Relaxed structures from a DFT study of interstitial O in a stack of amorphous Al2O3 between Mo(110) electrodes

They can include metastable forms and reference structures, such as a clean host or a free molecule. Learned potentials proposed many of the starting structures, and made any amorphous part.

A periodic cell (Al66Mo80O99), relaxed in r2SCAN:
245
Lattice="10.3305 0 0 -0.961 10.8722 0 0.2817 -0.5914 27.2371" pbc="T T T"
Mo 1.25 0.762 0.021
Mo 8.73 4.217 0.031
Mo 3.181 8.218 -0.001
Mo 8.307 9.566 -0.001
Mo 5.458 10.574 0.044
Mo 8.931 1.442 0.07
Mo 3.636 2.842 0.066
Mo 6.097 4.988 0.09
Mo 0.81 6.17 0.055
Mo 8.544 6.886 0.066
Mo 2.469 1.851 2.149
Mo 7.02 8.676 2.131
Mo 4.366 9.361 2.147
Mo 1.754 9.996 2.139
Mo 7.759 0.528 2.191
Mo 5.091 1.211 2.18
Mo -0.151 2.539 2.198
Mo 7.507 3.206 2.208
Mo 4.869 3.922 2.166
Mo 2.245 4.565 2.18
Mo -0.368 5.206 2.192
Mo 7.286 5.966 2.212
Mo 4.62 6.628 2.198
Mo 1.986 7.258 2.178
Mo -0.646 7.949 2.201
Mo -0.872 10.68 2.197
Mo 3.908 0.179 4.383
Mo 1.283 0.817 4.414
Mo 8.954 1.515 4.43
Mo 6.31 2.216 4.407
Mo 3.66 2.883 4.407
Mo 1.031 3.541 4.383
Mo 8.714 4.24 4.434
Mo 6.076 4.921 4.426
Mo 3.435 5.585 4.41
Mo 0.788 6.27 4.411
Mo 8.466 6.967 4.387
Mo 5.82 7.649 4.414
Mo 3.186 8.327 4.401
Mo 0.562 8.982 4.412
Mo 8.228 9.672 4.422
Mo 5.593 10.357 4.39
Mo 5.117 1.167 6.611
Mo 2.491 1.877 6.639
Mo 2.244 4.609 6.622
Mo 9.921 5.248 6.604
Mo 4.642 6.67 6.604
Mo 1.979 7.29 6.641
Mo 7.03 8.686 6.633
Mo 4.367 9.363 6.627
Mo 1.764 9.971 6.641
Mo -0.884 10.705 6.626
Mo 7.758 0.53 6.66
Mo -0.165 2.554 6.652
Mo 7.533 3.257 6.666
Mo 4.894 3.904 6.678
Mo 7.269 5.943 6.664
Mo 9.673 7.96 6.675
Mo 1.317 0.684 8.736
Mo 3.384 5.521 8.716
Mo 5.8 7.639 8.71
Mo 3.849 0.173 8.827
Mo 9.096 1.578 8.8
Mo 3.69 2.818 8.79
Mo 8.508 6.989 8.798
Mo 0.594 8.95 8.797
Mo 5.606 10.4 8.836
Mo 6.255 2.209 8.949
Mo 0.949 3.668 8.865
Mo 8.745 4.271 8.877
Mo 5.992 4.989 8.893
Mo 0.701 6.298 8.874
Mo 3.199 8.217 8.859
Mo 8.214 9.633 8.927
O 7.163 3.771 10.126
O 10.1 0.333 10.152
O 2.696 4.167 10.189
O 9.79 3.119 10.299
O 1.351 7.689 10.387
O 4.364 7.965 10.743
Al 7.494 0.678 10.881
O 3.994 -0.071 11.026
Al 4.909 1.573 11.125
O 5.446 5.196 11.191
Al 4.427 9.688 11.251
Al 8.204 8.348 11.428
Al 5.303 6.827 11.648
O 3.321 2.112 11.779
Al 6.861 4.35 11.782
Al 0.133 0.174 11.882
Al 2.561 3.658 11.862
O 0.568 9.851 11.895
Al 2.573 0.469 12.03
O 8.318 1.773 12.02
Al 0.823 8.102 12.048
Al 9.606 3.23 12.199
O 8.537 4.771 12.194
O 6.902 7.418 12.184
O 9.511 7.481 12.44
O 8.175 9.967 12.412
O 0.934 3.955 12.461
O 5.79 1.163 12.718
O 3.975 9.576 13.001
O 6.292 3.541 13.275
O 4.8 6.963 13.337
O 3.261 4.2 13.412
Al 9.001 6.002 13.392
O 1.879 7.642 13.417
Al 7.401 2.069 13.556
O 2.927 0.476 13.792
Al 4.733 0.358 13.928
Al 3.558 8.115 13.858
O 8.962 2.967 14.016
Al 6.463 7.383 13.953
Al 7.79 10.232 14.126
Al 4.776 3.728 14.247
Al 1.551 4.509 14.167
O 0.142 5.725 14.318
O 7.598 6.143 14.53
O 7.641 0.669 14.643
Al 1.416 1.161 14.559
O 6.741 8.936 14.569
O 10.331 -0.032 14.836
O 1.004 2.949 14.898
O 4.573 2.183 15.119
Al 1.194 7.076 15.132
O 5.213 5.083 15.321
O 2.376 5.704 15.352
O 4.274 10.487 15.409
O 4.037 7.866 15.564
Al 9.597 3.248 15.682
O 1.709 8.77 15.819
Al 3.955 6.142 15.994
Al 6.908 -0.185 16.104
Al 6.862 5.319 16.16
O 2.014 1.218 16.268
O 7.967 3.839 16.306
Al 10.014 -0.049 16.597
Al 3.743 1.517 16.56
Al 3.485 9.339 16.606
O 0.274 6.963 16.722
O 7.551 9.93 16.722
O 9.811 1.732 16.928
O 0.425 4.075 17.056
O 6.737 6.839 17.08
O 6.76 1.202 17.255
Al 1.422 2.594 17.353
Al 0.826 8.527 17.386
O 5.242 9.503 17.506
O 4.179 0.18 17.601
Al 6.987 2.914 17.628
Al 6.778 8.501 17.602
O -0.155 9.99 17.587
O 5.995 4.338 17.673
O 4.022 6.149 17.707
O 3.2 2.792 17.76
Al 0.42 5.636 17.875
O 2.622 8.611 18.117
Al 5.736 0.258 18.616
Al 9.491 1.839 18.718
Al 5.313 5.506 18.828
O 8.268 3.074 18.92
O 1.738 6.128 18.994
Al 3.251 7.13 18.979
O 0.835 2.302 19.124
O 9.544 5.757 19.124
O 9.423 0.189 19.193
O 0.298 8.321 19.177
O 5.591 2.094 19.265
Al 4.033 2.898 19.312
O 7.355 8.514 19.299
Al -0.513 9.871 19.437
Al 2.262 9.645 19.609
Al 8.361 4.677 19.706
O 4.935 7.123 19.736
O 3.987 4.569 19.843
O 3.818 10.248 19.949
O 1.911 -0.114 20.03
O 6.981 0.244 20.023
O 6.704 5.228 20.047
Al 0.824 6.993 20.311
Al 7.429 10.069 20.368
Al 1.597 1.547 20.56
Al 6.443 7.573 20.608
O 2.328 8.158 20.593
O 3.263 2.072 20.711
Al 6.542 1.816 20.887
O 9.071 9.78 21.154
O 9.075 4.532 21.37
Al 3.245 5.008 21.412
Al 4.772 10.04 21.411
O 8.147 1.972 21.492
O 6.305 9.126 21.461
O 5.668 3.259 21.616
O -0.348 7.398 21.628
O 1.939 6.114 21.666
Al 6.183 4.954 21.914
O 7.274 6.581 21.946
O 0.589 2.012 21.983
Al 9.353 2.944 22.141
O 4.622 5.83 22.14
O 5.444 0.822 22.157
Al 8.972 6.112 22.16
Al 4.222 2.403 22.262
Al 2.64 7.706 22.356
O 3.915 8.934 22.502
O 2.956 3.715 22.575
Al -0.437 9.024 22.587
O 1.393 -0.301 23.435
O 1.224 8.286 23.483
Al 0.698 1.296 23.684
O 8.409 8.863 23.65
O 9.271 3.48 23.814
O 6.163 4.694 23.765
O 8.911 6.132 23.905
O 4.4 2.147 24.022
Al 4.787 5.958 23.953
O 5.857 7.388 24.029
O 5.771 10.207 23.976
Al 5.514 0.689 24.078
O 9.307 0.941 24.062
O 3.328 7.12 24.07
Al 7.602 7.32 24.168
Al 4.621 8.758 24.201
Al 7.501 10.273 24.245
Al 2.371 3.937 24.262
O 1.161 5.292 24.427
O 6.738 1.944 24.718
O 1.49 2.481 24.721
Al 1.524 9.801 24.714
O 3.325 10.235 24.691
Al 5.484 3.398 24.864
O 3.902 4.644 24.91
Al 9.746 4.871 24.915
Al 1.676 7.007 24.881
Al 8.477 2.346 24.987
O 7.749 7.46 25.959
O 4.935 8.472 26.026
O 7.507 10.176 26.005
Mo 4.148 -0.338 27.089
Mo 1.265 2.84 27.063
Mo 3.741 5.017 27.114
Mo 0.865 8.417 27.139
Mo 6.552 1.73 27.162
Mo 6.084 7.06 27.204

A periodic cell (Al66Mo80O100), relaxed in HSE06:
246
Lattice="10.3305 0 0 -0.961 10.8722 0 0.2817 -0.5914 27.2371" pbc="T T T"
Mo 5.815 7.648 0.004
Mo 3.21 8.223 0.034
Mo 8.308 9.576 0.042
Mo 1.257 0.755 0.061
Mo 8.936 1.431 0.102
Mo 3.638 2.834 0.099
Mo 8.733 4.218 0.064
Mo 6.097 4.99 0.125
Mo 0.813 6.162 0.099
Mo 8.547 6.89 0.105
Mo 5.451 10.554 0.072
Mo 7.031 8.676 2.145
Mo 7.767 0.536 2.196
Mo 5.096 1.214 2.2
Mo 2.481 1.853 2.162
Mo -0.146 2.544 2.214
Mo 7.511 3.205 2.22
Mo 4.878 3.923 2.179
Mo 2.256 4.568 2.204
Mo -0.353 5.207 2.204
Mo 7.293 5.965 2.227
Mo 4.632 6.632 2.217
Mo 1.998 7.255 2.188
Mo -0.639 7.947 2.217
Mo 4.373 9.368 2.159
Mo 1.759 9.997 2.158
Mo -0.862 10.681 2.212
Mo 3.917 0.181 4.386
Mo 1.291 0.817 4.419
Mo 8.958 1.517 4.432
Mo 6.32 2.212 4.406
Mo 3.666 2.884 4.414
Mo 1.036 3.541 4.381
Mo 8.721 4.239 4.441
Mo 6.085 4.919 4.432
Mo 3.443 5.579 4.409
Mo 0.796 6.269 4.417
Mo 8.475 6.965 4.39
Mo 5.826 7.648 4.42
Mo 3.195 8.326 4.409
Mo 0.577 8.98 4.413
Mo 8.229 9.674 4.428
Mo 5.599 10.352 4.394
Mo 5.12 1.159 6.597
Mo 2.499 1.876 6.626
Mo -0.161 2.558 6.648
Mo 2.257 4.617 6.62
Mo -0.401 5.249 6.599
Mo 4.657 6.672 6.6
Mo 1.994 7.286 6.633
Mo 7.036 8.69 6.63
Mo 4.378 9.362 6.621
Mo 1.775 9.964 6.63
Mo -0.873 10.705 6.607
Mo 7.766 0.533 6.658
Mo 7.543 3.259 6.658
Mo 4.905 3.896 6.668
Mo 7.277 5.939 6.664
Mo -0.647 7.959 6.667
Mo 1.313 0.674 8.679
Mo 3.397 5.504 8.696
Mo 5.791 7.63 8.695
Mo 3.847 0.173 8.804
Mo 9.115 1.58 8.779
Mo 3.701 2.819 8.754
Mo 0.933 3.682 8.842
Mo 8.519 7.009 8.753
Mo 3.209 8.217 8.825
Mo 0.611 8.945 8.751
Mo 5.611 10.408 8.821
Mo 6.242 2.212 8.929
Mo 8.764 4.246 8.862
Mo 5.994 4.975 8.874
Mo 0.704 6.296 8.853
Mo 8.212 9.629 8.909
O 10.153 0.35 10.11
O 7.176 3.769 10.088
O 2.696 4.159 10.137
O 9.812 3.095 10.275
O 1.351 7.711 10.337
O 4.398 7.949 10.687
Al 7.438 0.719 10.873
O 3.953 -0.054 11.008
Al 4.879 1.58 11.094
O 5.471 5.177 11.163
Al 4.388 9.685 11.191
Al 8.189 8.288 11.395
Al 5.309 6.806 11.623
O 3.3 2.133 11.732
Al 10.379 0.004 11.8
Al 2.582 3.695 11.837
Al 6.896 4.338 11.76
O 0.568 9.876 11.864
O 8.368 1.717 12.012
Al 0.83 8.12 12.014
Al 2.545 0.518 12.053
Al 9.694 3.172 12.207
O 8.576 4.723 12.178
O 6.915 7.351 12.163
O 0.966 4.052 12.427
O 9.532 7.455 12.38
O 8.141 9.884 12.427
O 0.856 1.331 12.599
O 5.796 1.146 12.655
O 3.985 9.561 12.952
O 6.319 3.518 13.249
O 4.802 6.965 13.307
O 3.295 4.207 13.385
Al 9.032 5.98 13.353
O 1.879 7.68 13.397
Al 7.445 2.066 13.534
O 2.959 0.485 13.783
Al 3.569 8.118 13.841
Al 4.749 0.327 13.878
Al 6.476 7.35 13.934
O 9.002 2.937 14.004
Al 1.579 4.549 14.139
Al 4.803 3.728 14.233
Al 7.774 10.207 14.151
O 0.158 5.754 14.316
Al 1.387 1.219 14.466
O 7.628 6.123 14.488
O 7.619 0.661 14.62
O 6.744 8.896 14.553
O 10.323 -0.023 14.8
O 1.021 3.011 14.885
O 4.582 2.211 15.126
Al 1.212 7.09 15.135
O 5.243 5.1 15.29
O 2.41 5.733 15.308
O 4.275 10.49 15.38
O 4.039 7.875 15.553
Al 9.639 3.281 15.663
O 1.717 8.774 15.833
Al 3.984 6.15 15.975
Al 6.889 -0.138 16.108
Al 6.89 5.352 16.133
O 1.988 1.236 16.213
O 8.002 3.865 16.265
Al 3.72 1.514 16.528
Al 10.048 -0.038 16.555
Al 3.483 9.353 16.596
O 0.311 6.955 16.736
O 7.552 9.973 16.676
O 9.828 1.738 16.916
O 6.75 6.896 16.984
O 0.437 4.079 17.069
O 6.74 1.242 17.258
Al 1.407 2.581 17.347
Al 0.836 8.522 17.397
O 5.246 9.538 17.49
O 4.169 0.174 17.569
Al 7.038 2.951 17.559
O 6.038 4.365 17.646
Al 6.779 8.532 17.553
O -0.177 9.967 17.584
O 4.013 6.097 17.693
O 3.174 2.751 17.777
Al 0.394 5.635 17.902
O 2.634 8.598 18.132
Al 5.709 0.285 18.623
Al 9.484 1.825 18.699
O 8.263 3.054 18.895
Al 5.281 5.43 18.851
Al 3.251 7.092 18.947
O 1.714 6.134 19.038
O 0.815 2.287 19.132
O 9.46 5.738 19.073
O 9.407 0.184 19.196
O 0.316 8.331 19.196
O 5.522 2.064 19.31
Al 3.969 2.853 19.35
O 7.318 8.525 19.27
Al -0.529 9.869 19.437
Al 2.243 9.633 19.622
Al 8.336 4.641 19.716
O 4.924 7.07 19.724
O 3.937 4.538 19.858
O 1.891 -0.115 20.032
O 6.96 0.257 20.045
O 3.797 10.253 19.951
O 6.66 5.109 20.058
Al 0.866 7.038 20.368
Al 7.402 10.066 20.353
Al 1.548 1.534 20.58
Al 6.413 7.586 20.582
O 2.315 8.193 20.653
O 3.204 2.066 20.769
Al 6.493 1.826 20.904
O 9.044 9.774 21.156
O 9.094 4.549 21.372
Al 3.232 5.002 21.445
O 6.276 9.124 21.443
Al 4.751 10.051 21.417
O 8.092 2.042 21.503
O 5.604 3.25 21.647
O 1.95 6.136 21.705
O -0.344 7.413 21.658
Al 6.156 4.939 21.906
O 7.25 6.567 21.869
O 0.548 2.005 22.008
Al 8.939 6.133 22.144
O 5.421 0.815 22.192
Al 9.326 2.963 22.159
O 4.611 5.83 22.156
Al 4.182 2.401 22.305
Al 2.648 7.72 22.4
O 3.922 8.947 22.539
O 2.932 3.727 22.628
Al -0.457 9.04 22.603
O 1.372 -0.292 23.466
O 1.234 8.299 23.538
Al 0.676 1.311 23.715
O 8.401 8.878 23.684
O 9.257 3.49 23.838
O 6.151 4.683 23.771
O 8.88 6.14 23.897
Al 4.799 5.953 23.966
O 5.88 7.38 24.044
O 5.771 10.207 24.016
Al 5.507 0.685 24.11
O 9.288 0.954 24.101
O 4.391 2.144 24.062
O 3.346 7.128 24.101
Al 7.616 7.341 24.235
Al 4.634 8.751 24.228
Al 2.363 3.947 24.323
Al 7.495 10.285 24.291
O 1.155 5.311 24.494
Al 1.518 9.81 24.74
O 3.326 10.234 24.747
O 6.725 1.938 24.772
O 1.472 2.489 24.76
Al 5.48 3.399 24.885
O 3.903 4.658 24.949
Al 9.725 4.89 24.927
Al 1.7 7.019 24.927
Al 8.464 2.362 25.02
O 7.762 7.472 26.017
O 4.965 8.444 26.057
O 7.513 10.175 26.051
Mo 4.156 -0.329 27.114
Mo 1.264 2.844 27.1
Mo 3.761 5.019 27.141
Mo 6.561 1.717 27.2
Mo 0.878 8.433 27.195

A periodic cell (Al66Mo80O100), relaxed in HSE06:
246
Lattice="10.3305 0 0 -0.961 10.8722 0 0.2817 -0.5914 27.2371" pbc="T T T"
Mo 5.829 7.647 -0.002
Mo 3.217 8.216 0.032
Mo 8.32 9.562 0.028
Mo 1.271 0.744 0.06
Mo 8.947 1.415 0.097
Mo 3.646 2.82 0.104
Mo 8.745 4.213 0.065
Mo 6.117 4.981 0.126
Mo 0.83 6.153 0.096
Mo 8.56 6.878 0.097
Mo 5.461 10.547 0.069
Mo 7.044 8.663 2.135
Mo 7.791 0.53 2.195
Mo 5.115 1.208 2.196
Mo 2.503 1.846 2.164
Mo -0.122 2.539 2.216
Mo 7.535 3.196 2.215
Mo 4.903 3.918 2.183
Mo 2.281 4.565 2.204
Mo -0.332 5.197 2.205
Mo 7.313 5.96 2.22
Mo 4.649 6.626 2.214
Mo 2.017 7.249 2.183
Mo -0.62 7.942 2.215
Mo 4.39 9.359 2.16
Mo 1.776 9.99 2.157
Mo -0.841 10.67 2.207
Mo 3.942 0.173 4.386
Mo 1.314 0.807 4.422
Mo 8.979 1.513 4.418
Mo 6.351 2.207 4.403
Mo 3.695 2.876 4.418
Mo 1.064 3.525 4.391
Mo 8.744 4.242 4.44
Mo 6.112 4.912 4.424
Mo 3.467 5.576 4.408
Mo 0.824 6.263 4.419
Mo 8.5 6.96 4.389
Mo 5.858 7.642 4.418
Mo 3.214 8.323 4.414
Mo 0.603 8.969 4.406
Mo 8.26 9.673 4.432
Mo 5.622 10.351 4.393
Mo 5.167 1.159 6.592
Mo 2.525 1.873 6.629
Mo -0.108 2.557 6.638
Mo 2.287 4.616 6.638
Mo -0.357 5.246 6.592
Mo 4.688 6.663 6.608
Mo 2.025 7.29 6.634
Mo 7.044 8.692 6.625
Mo 4.411 9.348 6.61
Mo 1.794 9.984 6.636
Mo -0.862 10.686 6.565
Mo 7.8 0.535 6.653
Mo 7.594 3.245 6.66
Mo 4.944 3.89 6.676
Mo 7.315 5.944 6.667
Mo -0.614 7.963 6.664
Mo 3.416 5.513 8.705
Mo 8.533 6.971 8.719
Mo 5.798 7.644 8.697
Mo 0.555 9.034 8.745
Mo 3.968 0.166 8.766
Mo 1.398 0.731 8.76
Mo 9.191 1.47 8.784
Mo 3.795 2.845 8.759
Mo 0.942 3.718 8.846
Mo 3.224 8.197 8.81
Mo 5.641 10.467 8.837
Mo 6.303 2.202 8.903
Mo 8.793 4.252 8.877
Mo 6.052 4.98 8.883
Mo 0.717 6.304 8.885
Mo 8.295 9.699 8.897
O 7.209 3.71 10.059
O 2.741 4.111 10.13
O 9.825 3.012 10.195
O 1.321 7.764 10.322
O 1.491 1.09 10.625
O 4.426 7.952 10.666
O 4.024 -0.042 10.936
Al 7.814 0.413 10.971
Al 5.013 1.559 11.14
O 5.593 5.2 11.115
Al 4.424 9.685 11.219
Al 8.224 8.38 11.327
Al 0.174 0.11 11.444
Al 5.359 6.815 11.602
O 3.486 2.179 11.796
Al 2.598 3.655 11.846
Al 6.963 4.261 11.754
Al 2.601 0.538 11.925
O 8.175 1.88 11.954
Al 0.822 8.162 12.036
O 0.561 9.893 11.985
O 6.933 7.461 12.097
O 8.615 4.705 12.162
O 8.042 10.14 12.218
Al 9.728 2.991 12.351
O 0.971 3.995 12.418
O 9.503 7.513 12.36
O 5.783 1.127 12.737
O 0.403 1.393 12.751
O 3.911 9.581 12.938
O 6.251 3.542 13.234
Al 9.022 5.99 13.307
O 4.848 7.002 13.283
O 3.26 4.253 13.391
O 1.884 7.659 13.389
Al 7.335 2.069 13.53
O 2.848 0.569 13.706
Al 3.568 8.118 13.818
Al 4.644 0.399 13.913
Al 6.528 7.422 13.874
Al 7.817 10.329 14.025
O 8.877 2.959 14.064
Al 1.539 4.557 14.127
Al 4.753 3.732 14.217
O 0.144 5.789 14.277
Al 1.255 1.223 14.423
O 7.603 6.141 14.449
O 6.868 8.963 14.45
O 7.622 0.685 14.626
O 10.3 -0.078 14.849
O 0.934 3.046 14.899
O 4.528 2.187 15.095
Al 1.191 7.098 15.126
O 5.202 5.082 15.302
O 2.368 5.73 15.331
O 4.252 10.482 15.355
O 4.021 7.875 15.53
Al 9.563 3.289 15.686
O 1.692 8.782 15.826
Al 3.952 6.154 15.968
Al 6.875 -0.133 16.085
Al 6.849 5.365 16.105
O 1.932 1.263 16.181
O 7.95 3.903 16.321
Al 3.651 1.53 16.517
Al 9.97 -0.058 16.575
Al 3.45 9.359 16.577
O 0.279 6.966 16.736
O 7.483 9.957 16.734
O 9.77 1.736 16.933
O 6.71 6.89 16.99
O 0.374 4.086 17.099
O 6.711 1.243 17.252
Al 1.35 2.584 17.329
Al 0.802 8.541 17.386
O 4.131 0.193 17.543
O 5.185 9.53 17.491
Al 6.977 2.954 17.593
Al 6.724 8.527 17.578
O -0.211 9.985 17.594
O 5.963 4.351 17.684
O 3.993 6.139 17.686
O 3.127 2.764 17.768
Al 0.393 5.649 17.902
O 2.594 8.62 18.124
Al 5.668 0.273 18.599
Al 9.441 1.833 18.716
Al 5.253 5.477 18.839
O 8.221 3.08 18.928
Al 3.226 7.129 18.939
O 1.716 6.146 19.027
O 0.778 2.294 19.135
O 9.368 0.187 19.214
O 9.522 5.767 19.157
O 0.296 8.35 19.198
O 5.515 2.065 19.299
Al 3.967 2.876 19.316
O 7.292 8.495 19.282
Al -0.557 9.885 19.44
Al 2.191 9.633 19.624
Al 8.327 4.685 19.711
O 4.874 7.101 19.735
O 3.947 4.55 19.855
O 3.745 10.264 19.941
O 1.859 -0.1 20.044
O 6.918 0.222 20.038
O 6.672 5.269 20.053
Al 0.823 7.023 20.343
Al 7.372 10.04 20.357
Al 1.544 1.558 20.569
Al 6.4 7.535 20.592
O 3.204 2.091 20.747
O 2.274 8.196 20.655
Al 6.499 1.807 20.885
O 9.018 9.759 21.158
O 9.019 4.527 21.391
Al 3.236 5.017 21.432
O 6.246 9.093 21.443
Al 4.729 10.041 21.385
O 8.1 1.968 21.507
O 5.648 3.264 21.626
O 1.94 6.131 21.701
O -0.355 7.4 21.666
Al 6.172 4.953 21.931
O 0.548 2.015 22.01
O 7.253 6.579 21.965
O 5.413 0.818 22.176
Al 9.304 2.936 22.155
O 4.619 5.833 22.159
Al 8.947 6.115 22.168
Al 4.202 2.415 22.275
Al 2.625 7.723 22.386
O 3.897 8.955 22.537
O 2.953 3.737 22.618
Al -0.476 9.032 22.594
O 1.363 -0.298 23.464
O 1.22 8.292 23.544
Al 0.673 1.308 23.707
O 8.391 8.865 23.682
O 9.253 3.473 23.837
O 6.145 4.683 23.789
O 8.903 6.127 23.92
O 4.397 2.153 24.04
Al 4.783 5.952 23.97
O 5.764 10.207 24.015
Al 5.503 0.687 24.087
O 9.288 0.943 24.107
O 3.333 7.126 24.098
O 5.859 7.377 24.069
Al 7.602 7.316 24.2
Al 4.623 8.753 24.218
Al 2.373 3.934 24.308
Al 7.49 10.274 24.284
O 1.163 5.293 24.5
Al 1.513 9.805 24.727
O 3.318 10.244 24.747
O 6.721 1.932 24.778
O 1.478 2.481 24.757
Al 5.473 3.393 24.889
Al 9.736 4.866 24.929
Al 1.691 7.009 24.916
Al 8.462 2.35 25.021
O 3.899 4.655 24.959
O 7.769 7.453 26.002
O 7.52 10.164 26.047
O 4.958 8.457 26.061
Mo 4.171 -0.335 27.102
Mo 1.289 2.824 27.094
Mo 3.773 5.014 27.149
Mo 6.579 1.702 27.203
Mo 0.888 8.421 27.191
